Relaxed structures: P-4m2 Si3Ge(112) [diamond structure (110)] on Cmc21 Zn2PN3(100)

2 cells of Si3Ge(112) on 3 of Zn2PN3(100), with [1-10] along [010]; the film is strained by −0.6% and −4.8% in the plane and +1.4% along its normal. The learned potential PET-MAD placed the film on the substrate, for up to three pairs of terminations. DFT then relaxed up to 6 Å on each side of the interface, with the rest of the substrate held and the rest of the film rigid, and the same atoms of each slab alone.

The interface (Ge24H8N72P24Si72Zn48), relaxed in r2SCAN+rVV10:
248
Lattice="0 5.4378 0 -14.7597 0 0 0 0 56" pbc="T T F"
N -12.772 1.644 7.237
N -7.852 1.644 7.237
N -2.932 1.644 7.237
N -10.313 3.795 7.238
N -5.393 3.795 7.238
N -0.473 3.795 7.238
Zn -14.667 1.952 7.323
Zn -9.748 1.952 7.323
Zn -4.828 1.952 7.323
Zn -12.206 3.486 7.326
Zn -7.286 3.486 7.326
Zn -2.366 3.486 7.326
N -10.65 0.652 8.606
N -5.73 0.652 8.606
N -0.811 0.652 8.606
P -12.366 0.882 8.588
P -7.446 0.882 8.588
P -2.526 0.882 8.588
P -9.906 4.558 8.588
P -4.986 4.558 8.588
P -0.066 4.558 8.588
N -13.11 4.788 8.608
N -8.19 4.788 8.608
N -3.27 4.788 8.608
N -12.762 1.648 9.966
N -7.843 1.648 9.966
N -2.923 1.648 9.966
N -10.303 3.79 9.965
N -5.383 3.79 9.965
N -0.463 3.79 9.965
Zn -14.755 1.855 10.189
Zn -9.835 1.855 10.189
Zn -4.915 1.855 10.189
Zn -12.294 3.583 10.188
Zn -7.375 3.583 10.188
Zn -2.455 3.583 10.188
Zn -12.303 0.866 11.738
Zn -7.383 0.866 11.738
Zn -2.463 0.866 11.738
Zn -9.845 4.571 11.738
Zn -4.925 4.571 11.738
Zn -0.005 4.571 11.738
N -10.309 1.066 11.942
N -5.39 1.066 11.942
N -0.47 1.066 11.942
N -12.77 4.371 11.942
N -7.85 4.371 11.942
N -2.93 4.371 11.942
P -9.902 1.851 13.286
P -4.982 1.851 13.286
P -0.062 1.851 13.286
N -13.121 2.075 13.286
N -8.201 2.075 13.286
N -3.281 2.075 13.286
N -10.661 3.363 13.286
N -5.741 3.363 13.286
N -0.821 3.363 13.286
P -12.362 3.587 13.286
P -7.442 3.587 13.286
P -2.522 3.587 13.286
N -10.309 1.066 14.63
N -5.39 1.066 14.63
N -0.47 1.066 14.63
N -12.77 4.371 14.63
N -7.85 4.371 14.63
N -2.93 4.371 14.63
Zn -12.3 0.866 14.82
Zn -7.38 0.866 14.82
Zn -2.46 0.866 14.82
Zn -9.84 4.572 14.82
Zn -4.92 4.572 14.82
Zn -0.001 4.572 14.82
Zn -9.84 1.853 16.407
Zn -4.92 1.853 16.407
Zn -0.001 1.853 16.407
Zn -12.3 3.584 16.407
Zn -7.38 3.584 16.407
Zn -2.46 3.584 16.407
N -12.77 1.653 16.597
N -7.85 1.653 16.597
N -2.93 1.653 16.597
N -10.309 3.785 16.597
N -5.39 3.785 16.597
N -0.47 3.785 16.597
N -10.661 0.644 17.941
N -5.741 0.644 17.941
N -0.821 0.644 17.941
P -12.362 0.868 17.941
P -7.442 0.868 17.941
P -2.522 0.868 17.941
P -9.902 4.57 17.941
P -4.982 4.57 17.941
P -0.062 4.57 17.941
N -13.121 4.794 17.941
N -8.201 4.794 17.941
N -3.281 4.794 17.941
N -2.967 1.646 19.291
N -12.737 1.663 19.276
N -7.859 1.662 19.294
N -10.262 3.779 19.302
N -5.414 3.783 19.294
N -0.497 3.785 19.27
Zn -14.723 1.89 19.378
Zn -12.266 3.573 19.391
Zn -9.869 1.823 19.537
Zn -4.936 1.844 19.495
Zn -7.416 3.612 19.507
Zn -2.459 3.57 19.518
N -0.507 1.081 21.045
Zn -4.904 4.567 21.035
Zn -0.004 4.587 21.037
Zn -2.468 0.839 21.068
Zn -12.294 0.871 21.07
Zn -7.384 0.908 21.058
N -12.76 4.386 21.071
Zn -9.839 4.557 21.114
N -5.407 1.038 21.334
N -7.83 4.443 21.349
N -2.959 4.356 21.336
N -10.297 1.025 21.392
P -0.083 1.791 22.423
N -13.161 2.134 22.434
P -12.385 3.632 22.445
P -4.959 1.865 22.631
N -3.3 2.02 22.639
N -8.154 2.128 22.567
N -0.864 3.298 22.553
N -10.671 3.364 22.561
N -5.704 3.374 22.602
P -2.531 3.509 22.65
P -7.403 3.606 22.642
P -9.874 1.917 22.665
N -0.336 0.829 23.638
N -12.708 4.541 23.687
N -3.009 4.297 24.049
Zn -4.959 4.682 23.991
Zn -7.667 0.819 24.091
N -5.488 1.142 24.063
N -9.938 1.162 24.144
N -7.681 4.3 24.103
Zn -14.669 4.372 24.142
Zn -13.062 0.992 24.234
Zn -2.125 0.622 24.374
Zn -10.818 4.824 24.369
Si -5.494 2.142 25.595
Si -7.541 3.321 25.596
Si -9.473 1.89 25.751
Ge -3.454 3.427 25.877
Si -1.782 1.873 26.247
Si -12.898 2.088 26.201
Si -0.052 3.381 26.195
Ge -11.049 3.511 26.255
Ge -5.598 0.765 27.675
Si -7.44 4.66 27.664
Si -9.237 0.662 27.793
Si -3.733 4.787 27.862
Si -0.061 4.738 28.047
Ge -12.93 0.678 28.059
Si -1.898 0.677 28.169
Si -11.044 4.751 28.183
Si -9.202 1.976 29.807
Si -5.585 1.975 29.82
Si -3.793 3.431 29.837
Ge -7.39 3.469 29.808
Si -12.923 2.016 29.974
Si -1.933 2.075 29.982
Si -11.049 3.348 29.992
Ge -0.023 3.411 29.969
Si -12.941 0.704 31.86
Ge -9.268 0.695 31.876
Si -5.561 0.704 31.86
Ge -1.889 0.695 31.876
Si -11.131 4.714 31.852
Si -7.387 4.743 31.883
Si -3.751 4.714 31.852
Si -0.007 4.743 31.883
Si -12.967 1.995 33.817
Si -9.224 2.024 33.848
Si -5.587 1.995 33.817
Si -1.844 2.024 33.848
Ge -11.105 3.414 33.841
Si -7.397 3.423 33.825
Ge -3.725 3.414 33.841
Si -0.017 3.423 33.825
Ge -12.941 0.695 35.806
Si -9.234 0.704 35.79
Ge -5.561 0.695 35.806
Si -1.854 0.704 35.79
Si -11.06 4.743 35.813
Si -7.423 4.714 35.782
Si -3.68 4.743 35.813
Si -0.044 4.714 35.782
Si -9.26 1.995 37.747
Si -1.88 1.995 37.747
Si -12.896 2.024 37.779
Si -5.516 2.024 37.779
Si -11.07 3.423 37.755
Ge -7.398 3.414 37.771
Si -3.69 3.423 37.755
Ge -0.018 3.414 37.771
Si -12.906 0.704 39.721
Ge -9.234 0.695 39.736
Si -5.526 0.704 39.721
Ge -1.854 0.695 39.736
Si -14.733 4.743 39.744
Si -11.096 4.714 39.712
Si -7.353 4.743 39.744
Si -3.716 4.714 39.712
Si -12.932 1.995 41.678
Si -9.189 2.024 41.709
Si -5.552 1.995 41.678
Si -1.809 2.024 41.709
Si -14.743 3.423 41.686
Ge -11.07 3.414 41.701
Si -7.363 3.423 41.686
Ge -3.69 3.414 41.701
Si -9.215 0.707 43.645
Si -1.835 0.707 43.645
Si -7.402 4.724 43.63
Si -0.022 4.724 43.63
Ge -12.918 0.695 43.66
Ge -5.538 0.695 43.66
Si -11.038 4.74 43.672
Si -3.658 4.74 43.672
Si -12.89 2.024 45.629
Si -9.245 2.003 45.595
Si -5.511 2.024 45.629
Si -1.865 2.003 45.595
Si -11.062 3.423 45.6
Ge -7.386 3.431 45.624
Si -3.682 3.423 45.6
Ge -0.006 3.431 45.624
Si -11.094 4.711 47.547
Si -3.714 4.711 47.547
Si -12.895 0.703 47.554
Ge -9.243 0.691 47.568
Si -5.515 0.703 47.554
Ge -1.863 0.691 47.568
Si -14.734 4.769 47.585
Si -7.354 4.769 47.585
H -11.105 3.815 48.742
H -3.725 3.815 48.742
H -12.86 1.586 48.759
H -9.279 1.63 48.783
H -5.48 1.586 48.759
H -1.899 1.63 48.783
H -14.734 3.858 48.768
H -7.355 3.858 48.768

The strained slab of P-4m2 Si3Ge(112) [diamond structure (110)] alone (Ge24H8Si72), relaxed in r2SCAN+rVV10:
104
Lattice="0 5.4378 0 -14.7597 0 0 0 0 38.4" pbc="T T F"
Ge -11.095 3.727 7.532
Ge -3.715 3.729 7.531
Si -7.452 3.638 7.764
Si -0.073 3.638 7.764
Si -9.316 2.516 8.538
Si -1.938 2.516 8.537
Si -12.924 2.57 8.5
Si -5.542 2.57 8.5
Si -7.454 4.736 9.848
Si -0.075 4.736 9.848
Si -11.098 4.619 9.866
Si -3.718 4.619 9.865
Ge -12.936 0.718 9.959
Si -9.311 0.703 9.989
Ge -5.556 0.719 9.958
Si -1.931 0.704 9.988
Si -9.294 2.011 11.934
Si -1.915 2.011 11.934
Si -11.124 3.427 11.907
Si -3.744 3.428 11.906
Ge -7.433 3.465 11.89
Ge -0.053 3.466 11.89
Si -12.952 2.014 11.959
Si -5.572 2.014 11.959
Si -12.963 0.702 13.889
Ge -9.291 0.694 13.904
Si -5.583 0.702 13.889
Ge -1.911 0.694 13.904
Si -11.153 4.713 13.881
Si -7.409 4.742 13.912
Si -3.773 4.713 13.881
Si -0.03 4.742 13.912
Si -12.989 1.994 15.846
Si -5.609 1.994 15.846
Si -9.246 2.023 15.877
Si -1.866 2.023 15.877
Ge -11.127 3.413 15.869
Si -7.42 3.421 15.854
Ge -3.747 3.413 15.869
Si -0.04 3.421 15.854
Ge -12.963 0.694 17.835
Si -9.256 0.702 17.819
Ge -5.583 0.694 17.835
Si -1.876 0.702 17.819
Si -11.082 4.742 17.842
Si -7.446 4.713 17.811
Si -3.702 4.742 17.842
Si -0.066 4.713 17.811
Si -12.918 2.023 19.807
Si -9.282 1.994 19.776
Si -5.539 2.023 19.807
Si -1.902 1.994 19.776
Si -11.092 3.421 19.784
Ge -7.42 3.413 19.8
Si -3.712 3.421 19.784
Ge -0.04 3.413 19.8
Si -12.929 0.702 21.749
Si -5.549 0.702 21.749
Si -11.118 4.713 21.741
Si -3.738 4.713 21.741
Ge -9.256 0.694 21.765
Ge -1.876 0.694 21.765
Si -14.755 4.742 21.772
Si -7.375 4.742 21.772
Si -12.955 1.994 23.706
Si -9.211 2.023 23.738
Si -5.575 1.994 23.706
Si -1.831 2.023 23.738
Ge -11.092 3.413 23.73
Si -7.385 3.421 23.714
Ge -3.712 3.413 23.73
Si -0.005 3.421 23.714
Ge -12.94 0.694 25.689
Si -9.237 0.705 25.673
Ge -5.56 0.694 25.689
Si -1.857 0.705 25.673
Si -11.06 4.739 25.701
Si -7.424 4.722 25.659
Si -3.68 4.739 25.701
Si -0.044 4.722 25.659
Si -9.268 2.001 27.624
Si -1.888 2.001 27.624
Si -11.084 3.421 27.629
Si -3.704 3.421 27.629
Si -12.913 2.022 27.658
Si -5.533 2.022 27.658
Ge -7.408 3.429 27.653
Ge -0.028 3.429 27.653
Si -12.917 0.701 29.582
Ge -9.265 0.69 29.597
Si -5.538 0.701 29.582
Ge -1.885 0.69 29.597
Si -11.116 4.709 29.576
Si -3.736 4.709 29.576
Si -14.756 4.767 29.614
Si -7.376 4.767 29.614
H -12.882 1.584 30.788
H -9.301 1.629 30.811
H -5.502 1.584 30.788
H -1.921 1.629 30.811
H -11.127 3.813 30.771
H -3.747 3.813 30.771
H -14.757 3.856 30.797
H -7.377 3.856 30.797
